Relaxed structures: VMoNi12In2

In VMoNi12In2, a fraction x of the In atoms was replaced by Ga. Every composition used one cell of 16 atoms with 2 of these sites, and the atoms and the lattice relaxed.

VMoNi12InGa (I4mm), relaxed in PBEsol (VASP):
{"group": "I4mm", "cell": {"a": 5.063, "c": 14.248}, "sites": [["Ga", "2a", 0, 0, 0.2485], ["In", "2a", 0, 0, 0.7515], ["Mo", "2a", 0, 0, 0.9972], ["Ni", "4b", 0, 0.5, 0], ["Ni", "4b", 0, 0.5, 0.2499], ["Ni", "8c", 0.2424, 0.2424, 0.3803], ["Ni", "8c", 0.2474, 0.2474, 0.1197], ["V", "2a", 0, 0, 0.5028]]}

VMoNi12Ga2 (I4/mmm), relaxed in PBEsol (VASP):
{"group": "I4/mmm", "cell": {"a": 5.003, "c": 14.118}, "sites": [["Ga", "4e", 0, 0, 0.2486], ["Mo", "2a", 0, 0, 0], ["Ni", "4c", 0, 0.5, 0], ["Ni", "4d", 0, 0.5, 0.25], ["Ni", "16m", 0.2478, 0.2478, 0.377], ["V", "2b", 0, 0, 0.5]]}
